Relaxed structures from a DFT study of interstitial Al in RhAl (Pm-3m)

They can include metastable forms and reference structures, such as a clean host or a free molecule. Learned potentials proposed many of the starting structures, and made any amorphous part.

A periodic cell (54 Al and 54 Rh atoms), relaxed in r2SCAN:
108
Lattice="8.9356 8.9356 0 8.9356 0 8.9356 8.9356 -8.9356 0" pbc="T T T"
Rh 5.957 -5.957 0
Rh 8.936 -5.957 0
Rh 2.978 -2.978 0
Rh 5.957 -2.979 0
Rh 8.936 -2.978 0
Rh 11.914 -2.979 0
Rh 0 0 0
Rh 2.978 0 0
Rh 5.957 0 0
Rh 8.936 0 0
Rh 11.914 0 0
Rh 14.893 0 0
Rh 2.978 2.978 0
Rh 5.957 2.979 0
Rh 8.936 2.979 0
Rh 11.914 2.978 0
Rh 5.957 5.957 0
Rh 8.936 5.957 0
Al 10.425 -7.446 1.489
Al 7.446 -4.468 1.489
Al 10.425 -4.468 1.489
Al 13.403 -4.468 1.489
Al 4.468 -1.489 1.489
Al 7.446 -1.489 1.489
Al 10.425 -1.489 1.489
Al 13.403 -1.489 1.489
Al 16.382 -1.489 1.489
Al 4.468 1.489 1.489
Al 7.446 1.489 1.489
Al 10.425 1.489 1.489
Al 13.403 1.489 1.489
Al 16.382 1.489 1.489
Al 7.446 4.468 1.489
Al 10.425 4.468 1.489
Al 13.403 4.468 1.489
Al 10.425 7.446 1.489
Rh 8.936 -5.957 2.978
Rh 11.914 -5.957 2.978
Rh 5.957 -2.978 2.978
Rh 8.936 -2.978 2.978
Rh 11.914 -2.978 2.978
Rh 14.893 -2.979 2.978
Rh 2.978 0 2.978
Rh 5.957 0 2.978
Rh 8.936 0 2.978
Rh 11.914 0 2.978
Rh 14.893 0 2.978
Rh 17.871 0 2.978
Rh 5.957 2.978 2.978
Rh 8.936 2.978 2.978
Rh 11.914 2.978 2.978
Rh 14.893 2.978 2.978
Rh 8.936 5.957 2.978
Rh 11.914 5.957 2.978
Al 13.403 -7.446 4.468
Al 10.425 -4.468 4.468
Al 13.403 -4.468 4.468
Al 16.382 -4.468 4.468
Al 7.446 -1.489 4.468
Al 10.425 -1.489 4.468
Al 13.403 -1.489 4.468
Al 16.382 -1.489 4.468
Al 19.36 -1.489 4.468
Al 7.446 1.489 4.468
Al 10.425 1.489 4.468
Al 13.403 1.489 4.468
Al 16.382 1.489 4.468
Al 19.36 1.489 4.468
Al 10.425 4.468 4.468
Al 13.403 4.468 4.468
Al 16.382 4.468 4.468
Al 13.403 7.446 4.468
Rh 11.914 -5.957 5.957
Rh 14.893 -5.957 5.957
Rh 8.936 -2.978 5.957
Rh 11.914 -2.979 5.957
Rh 14.893 -2.978 5.957
Rh 17.871 -2.979 5.957
Rh 5.957 0 5.957
Rh 8.936 0 5.957
Rh 11.914 0 5.957
Rh 14.893 0 5.957
Rh 17.871 0 5.957
Rh 20.85 0 5.957
Rh 8.936 2.978 5.957
Rh 11.914 2.979 5.957
Rh 14.893 2.978 5.957
Rh 17.871 2.979 5.957
Rh 11.914 5.957 5.957
Rh 14.893 5.957 5.957
Al 16.382 -7.446 7.446
Al 13.403 -4.468 7.446
Al 16.382 -4.468 7.446
Al 19.36 -4.468 7.446
Al 10.425 -1.489 7.446
Al 13.403 -1.489 7.446
Al 16.382 -1.489 7.446
Al 19.36 -1.489 7.446
Al 22.339 -1.489 7.446
Al 10.425 1.489 7.446
Al 13.403 1.489 7.446
Al 16.382 1.489 7.446
Al 19.36 1.489 7.446
Al 22.339 1.489 7.446
Al 13.403 4.468 7.446
Al 16.382 4.468 7.446
Al 19.36 4.468 7.446
Al 16.382 7.446 7.446

A periodic cell (55 Al and 54 Rh atoms), relaxed in r2SCAN:
109
Lattice="8.9356 8.9356 0 8.9356 0 8.9356 8.9356 -8.9356 0" pbc="T T T"
Rh 8.978 -0.002 0
Rh 11.871 -0.002 0
Rh 8.981 6.056 0.097
Rh 11.867 6.057 0.097
Al 1.489 -0.705 0.703
Al 10.425 -7.29 1.483
Al 7.467 -4.466 1.485
Al 10.425 -4.457 1.472
Al 13.383 -4.466 1.485
Al 4.549 -1.489 1.487
Al 7.489 -1.489 1.487
Al 10.425 -1.489 1.487
Al 13.36 -1.489 1.487
Al 16.3 -1.489 1.487
Al 4.516 1.509 1.507
Al 7.467 1.488 1.489
Al 10.425 1.478 1.502
Al 13.383 1.488 1.489
Al 16.334 1.509 1.507
Al 10.425 4.312 1.491
Al 7.398 4.448 1.467
Al 13.452 4.448 1.467
Al 10.425 6.662 2.272
Rh 17.917 -0.099 2.877
Rh 11.868 8.837 2.877
Rh 11.914 -5.963 2.984
Rh 14.871 -5.965 2.981
Rh 6.103 -2.982 2.98
Rh 8.979 -2.976 2.974
Rh 11.871 -2.976 2.974
Rh 14.746 -2.982 2.98
Rh 5.967 0.001 2.977
Rh 8.936 0.004 2.98
Rh 11.913 0.004 2.98
Rh 14.883 0.001 2.977
Rh 8.911 2.951 2.991
Rh 11.938 2.951 2.991
Rh 14.914 2.971 2.981
Rh 17.871 2.973 2.983
Rh 17.496 -3.112 3.109
Rh 12.289 5.824 3.11
Al 13.368 -7.474 4.438
Al 16.417 1.462 4.438
Al 19.36 1.453 4.429
Al 10.425 4.531 4.402
Al 10.425 -4.468 4.466
Al 13.365 -4.463 4.461
Al 7.467 -1.487 4.464
Al 10.425 -1.474 4.455
Al 13.383 -1.487 4.464
Al 16.334 -1.469 4.485
Al 7.429 1.487 4.463
Al 10.425 1.494 4.471
Al 13.42 1.487 4.463
Al 16.42 4.472 4.461
Al 13.452 7.467 4.486
Al 16.291 -4.555 4.553
Al 19.36 -1.493 4.622
Al 13.494 4.38 4.553
Rh 8.911 0.015 5.927
Rh 11.938 0.014 5.927
Rh 14.914 0.005 5.947
Rh 17.871 0.007 5.949
Rh 20.849 0.007 5.949
Rh 23.807 0.005 5.947
Rh 14.825 -5.957 5.955
Rh 11.914 -2.986 5.961
Rh 14.871 -2.983 5.963
Rh 17.847 -2.993 5.982
Rh 8.944 2.979 5.955
Rh 11.906 2.979 5.955
Rh 14.96 2.979 5.955
Rh 17.89 2.979 5.955
Rh 20.831 2.979 5.955
Rh 11.938 5.943 5.982
Rh 14.914 5.952 5.963
Rh 17.871 5.95 5.961
Al 10.425 -1.485 7.288
Al 16.291 -7.358 7.356
Al 16.365 -4.465 7.446
Al 19.36 -4.473 7.439
Al 13.452 -1.509 7.424
Al 16.402 -1.491 7.446
Al 22.318 -1.491 7.446
Al 16.42 1.485 7.448
Al 19.36 1.49 7.443
Al 22.3 1.485 7.448
Al 13.494 1.577 7.356
Al 13.42 4.47 7.446
Al 16.333 7.426 7.424
Al 13.368 -4.44 7.472
Al 19.36 -1.504 7.455
Al 10.425 1.426 7.507
Al 16.416 4.496 7.472
Al 19.36 4.505 7.481
Rh 12.289 0.133 8.8
Rh 26.431 0.133 8.8
Rh 17.847 -5.929 8.919
Rh 14.902 -2.979 8.933
Rh 17.872 -2.982 8.93
Rh 20.849 -2.982 8.93
Rh 23.818 -2.979 8.933
Rh 15.039 0.004 8.93
Rh 23.682 0.004 8.93
Rh 11.938 3.006 8.919
Rh 14.914 2.987 8.929
Rh 17.871 2.985 8.926
Rh 20.849 2.985 8.926
Rh 23.806 2.987 8.929

A periodic cell (55 Al and 54 Rh atoms), relaxed in r2SCAN:
109
Lattice="8.9356 8.9356 0 8.9356 0 8.9356 8.9356 -8.9356 0" pbc="T T T"
Rh 5.949 -5.95 -0.001
Rh 8.85 -5.893 -0.001
Rh 14.828 0.084 -0.001
Al 17.117 0.753 0.009
Al 10.437 -7.506 1.427
Al 16.441 -1.502 1.427
Al 10.413 -4.468 1.465
Al 13.401 -4.466 1.466
Al 7.43 -4.421 1.503
Al 4.51 -1.497 1.499
Al 7.459 -1.484 1.494
Al 10.418 -1.483 1.477
Al 13.403 -1.479 1.465
Al 4.501 1.491 1.487
Al 7.46 1.475 1.483
Al 10.419 1.476 1.494
Al 13.356 1.505 1.503
Al 7.444 4.434 1.487
Al 10.432 4.425 1.499
Al 13.391 4.48 1.473
Al 10.595 7.275 1.795
Al 16.143 1.727 1.858
Rh 11.905 -5.969 2.949
Rh 11.906 -2.972 2.94
Rh 14.903 -2.97 2.949
Rh 17.84 0.031 2.919
Rh 5.962 2.973 2.943
Rh 8.946 -5.927 2.986
Rh 5.966 -2.956 3.001
Rh 8.936 -2.972 2.973
Rh 3.01 0.004 3.003
Rh 5.971 -0.001 2.985
Rh 8.943 -0.008 2.985
Rh 11.907 -0.001 2.973
Rh 14.862 -0.012 2.986
Rh 8.936 2.964 2.985
Rh 11.891 2.969 3.001
Rh 8.931 5.925 3.003
Rh 14.779 3.092 3.094
Rh 11.985 5.886 3.062
Al 10.426 -4.475 4.444
Al 13.389 -4.454 4.355
Al 10.419 -1.484 4.434
Al 13.409 -1.491 4.444
Al 16.393 -1.48 4.445
Al 7.449 1.486 4.423
Al 19.35 1.477 4.445
Al 13.394 -7.449 4.451
Al 16.384 -4.459 4.451
Al 7.457 -1.48 4.488
Al 19.354 -1.483 4.498
Al 10.415 1.478 4.488
Al 13.393 1.487 4.483
Al 16.384 1.486 4.512
Al 10.425 4.461 4.489
Al 16.384 4.478 4.483
Al 13.409 7.445 4.489
Al 13.387 4.484 4.58
Rh 14.783 -5.848 5.842
Rh 17.882 -5.928 5.947
Rh 11.986 -3.051 5.87
Rh 14.902 -2.957 5.932
Rh 11.947 0.004 5.93
Rh 14.907 -0.001 5.948
Rh 17.878 -0.008 5.947
Rh 23.798 -0.011 5.947
Rh 17.872 2.964 5.948
Rh 20.828 2.968 5.932
Rh 17.866 5.924 5.93
Rh 17.871 -2.972 5.96
Rh 20.841 -2.971 5.993
Rh 8.908 0.027 6.009
Rh 20.843 -0.001 5.96
Rh 11.904 2.967 5.984
Rh 14.897 2.974 5.991
Rh 14.904 5.966 5.984
Al 16.15 -7.215 7.082
Al 10.597 -1.662 7.135
Al 16.366 -4.423 7.43
Al 13.446 -1.497 7.434
Al 16.395 -1.484 7.439
Al 13.436 1.491 7.447
Al 19.355 1.476 7.439
Al 22.293 1.505 7.43
Al 16.379 4.434 7.447
Al 19.368 4.424 7.434
Al 13.392 -4.457 7.46
Al 19.349 -4.468 7.468
Al 19.353 -1.483 7.456
Al 22.339 -1.478 7.468
Al 10.433 1.429 7.506
Al 16.396 1.475 7.451
Al 13.4 4.47 7.468
Al 16.442 7.438 7.506
Rh 20.835 -5.962 8.934
Rh 11.905 -2.97 8.934
Rh 14.897 -2.98 8.934
Rh 20.844 -2.974 8.934
Rh 23.833 -2.964 8.934
Rh 17.87 -2.945 8.934
Rh 9.668 -0.733 8.931
Rh 12.144 0.022 8.934
Rh 14.971 -0.01 8.934
Rh 17.88 -0.009 8.934
Rh 20.815 0.001 8.934
Rh 17.881 2.9 8.934
Rh 14.893 2.977 8.935
Rh 20.851 2.973 8.934
Rh 17.849 5.726 8.934
